Relaxed structures from a DFT study of an adlayer of atomic Al on Al-terminated θ-CuAl2(001)

They can include metastable forms and reference structures, such as a clean host or a free molecule. Learned potentials proposed many of the starting structures, and made any amorphous part.

A slab (Al88Cu24), relaxed in rev-vdW-DF2 with the first 48 atoms held:
112
Lattice="12.0884 0 0 0 12.0884 0 0 0 22.5" pbc="T T F"
Al 3.979 0.957 6
Al 10.023 0.957 6
Al 0.957 2.065 6
Al 7.001 2.065 6
Al 5.088 3.979 6
Al 11.132 3.979 6
Al 2.065 5.088 6
Al 8.11 5.088 6
Al 3.979 7.001 6
Al 10.023 7.001 6
Al 0.957 8.11 6
Al 7.001 8.11 6
Al 5.088 10.023 6
Al 11.132 10.023 6
Al 2.065 11.132 6
Al 8.11 11.132 6
Cu 0 0 7.218
Cu 6.044 0 7.218
Cu 3.022 3.022 7.218
Cu 9.066 3.022 7.218
Cu 0 6.044 7.218
Cu 6.044 6.044 7.218
Cu 3.022 9.066 7.218
Cu 9.066 9.066 7.218
Al 2.065 0.957 8.435
Al 8.11 0.957 8.435
Al 5.088 2.065 8.435
Al 11.132 2.065 8.435
Al 0.957 3.979 8.435
Al 7.001 3.979 8.435
Al 3.979 5.088 8.435
Al 10.023 5.088 8.435
Al 2.065 7.001 8.435
Al 8.11 7.001 8.435
Al 5.088 8.11 8.435
Al 11.132 8.11 8.435
Al 0.957 10.023 8.435
Al 7.001 10.023 8.435
Al 3.979 11.132 8.435
Al 10.023 11.132 8.435
Cu 0 0 9.653
Cu 6.044 0 9.653
Cu 3.022 3.022 9.653
Cu 9.066 3.022 9.653
Cu 0 6.044 9.653
Cu 6.044 6.044 9.653
Cu 3.022 9.066 9.653
Cu 9.066 9.066 9.653
Al 3.975 0.913 10.778
Al 10.036 0.947 10.839
Al 0.955 2.088 10.815
Al 6.995 2.057 10.798
Al 5.122 3.98 10.817
Al 11.108 3.985 10.843
Al 2.075 5.096 10.771
Al 8.117 5.064 10.846
Al 3.996 7.006 10.822
Al 10.005 6.98 10.773
Al 0.919 8.149 10.766
Al 6.992 8.128 10.802
Al 5.069 10.011 10.849
Al 11.143 10.07 10.848
Al 2.062 11.115 10.847
Al 8.129 11.128 10.788
Cu 9.051 2.985 12.135
Cu 3.079 3.053 12.085
Cu 6.097 6.025 12.145
Cu 12.004 6.011 12.125
Cu 9.137 9.115 12.127
Cu 6.013 11.994 12.139
Cu 0.054 0.055 12.154
Cu 3.009 9.06 12.153
Al 8.136 0.797 12.997
Al 2.267 0.886 13.046
Al 5.186 2.016 13.01
Al 2.03 6.908 12.955
Al 8.269 6.968 12.972
Al 11.238 8.168 12.999
Al 1.005 4.021 13.103
Al 7.061 9.971 13.099
Al 11.202 2.171 13.158
Al 4.046 5.194 13.157
Al 5.129 8.127 13.192
Al 7.035 3.931 13.315
Al 10.006 4.937 13.345
Al 0.984 10.13 13.321
Al 10.188 11.159 13.326
Al 4.016 10.975 13.406
Al 3.198 3.117 14.568
Al 6.301 6.177 14.749
Al 0.233 0.376 14.825
Al 9.003 2.619 14.788
Al 12.021 6.009 14.841
Al 2.835 8.689 14.767
Al 9.247 9.104 14.852
Al 6.071 11.836 15.001
Al 2.539 5.866 15.382
Al 5.897 2.373 15.531
Al 9.064 6.533 15.465
Al 12.073 8.579 15.465
Al 6.623 8.898 15.478
Al 8.709 12.083 15.501
Al 3.34 0.585 15.591
Al 0.579 3.034 15.595
Al 10.381 4.34 16.27
Al 7.564 4.362 16.286
Al 1.588 10.62 16.261
Al 10.853 10.811 16.334
Al 4.346 10.224 16.403
Al 4.55 7.428 16.465
Al 4.759 4.689 16.554
Al 2.907 2.791 17.174

A slab (Al64Cu24), relaxed in rev-vdW-DF2 with the first 48 atoms held:
88
Lattice="12.0884 0 0 0 12.0884 0 0 0 22.5" pbc="T T F"
Al 3.979 0.957 6
Al 10.023 0.957 6
Al 0.957 2.065 6
Al 7.001 2.065 6
Al 5.088 3.979 6
Al 11.132 3.979 6
Al 2.065 5.088 6
Al 8.11 5.088 6
Al 3.979 7.001 6
Al 10.023 7.001 6
Al 0.957 8.11 6
Al 7.001 8.11 6
Al 5.088 10.023 6
Al 11.132 10.023 6
Al 2.065 11.132 6
Al 8.11 11.132 6
Cu 0 0 7.218
Cu 6.044 0 7.218
Cu 3.022 3.022 7.218
Cu 9.066 3.022 7.218
Cu 0 6.044 7.218
Cu 6.044 6.044 7.218
Cu 3.022 9.066 7.218
Cu 9.066 9.066 7.218
Al 2.065 0.957 8.435
Al 8.11 0.957 8.435
Al 5.088 2.065 8.435
Al 11.132 2.065 8.435
Al 0.957 3.979 8.435
Al 7.001 3.979 8.435
Al 3.979 5.088 8.435
Al 10.023 5.088 8.435
Al 2.065 7.001 8.435
Al 8.11 7.001 8.435
Al 5.088 8.11 8.435
Al 11.132 8.11 8.435
Al 0.957 10.023 8.435
Al 7.001 10.023 8.435
Al 3.979 11.132 8.435
Al 10.023 11.132 8.435
Cu 0 0 9.653
Cu 6.044 0 9.653
Cu 3.022 3.022 9.653
Cu 9.066 3.022 9.653
Cu 0 6.044 9.653
Cu 6.044 6.044 9.653
Cu 3.022 9.066 9.653
Cu 9.066 9.066 9.653
Al 3.968 0.945 10.816
Al 10.012 0.945 10.815
Al 0.946 2.077 10.815
Al 6.99 2.077 10.815
Al 5.099 3.967 10.815
Al 11.143 3.967 10.815
Al 2.076 5.099 10.816
Al 8.121 5.099 10.816
Al 3.967 6.989 10.816
Al 10.011 6.99 10.815
Al 0.945 8.121 10.816
Al 6.989 8.12 10.816
Al 5.099 10.011 10.816
Al 11.143 10.012 10.816
Al 2.077 11.143 10.816
Al 8.121 11.143 10.815
Cu 0 0 12.125
Cu 6.044 0 12.125
Cu 3.022 3.022 12.125
Cu 9.066 3.022 12.124
Cu 0 6.044 12.125
Cu 6.044 6.044 12.124
Cu 3.022 9.066 12.123
Cu 9.066 9.066 12.125
Al 2.096 0.927 13.101
Al 8.139 0.926 13.101
Al 5.119 2.096 13.101
Al 11.161 2.093 13.101
Al 0.926 3.948 13.101
Al 6.972 3.951 13.102
Al 3.948 5.118 13.101
Al 9.994 5.116 13.101
Al 2.093 6.974 13.102
Al 8.14 6.97 13.101
Al 5.114 8.138 13.102
Al 11.162 8.14 13.101
Al 0.93 9.994 13.102
Al 6.971 9.993 13.101
Al 3.95 11.159 13.102
Al 9.993 11.162 13.101
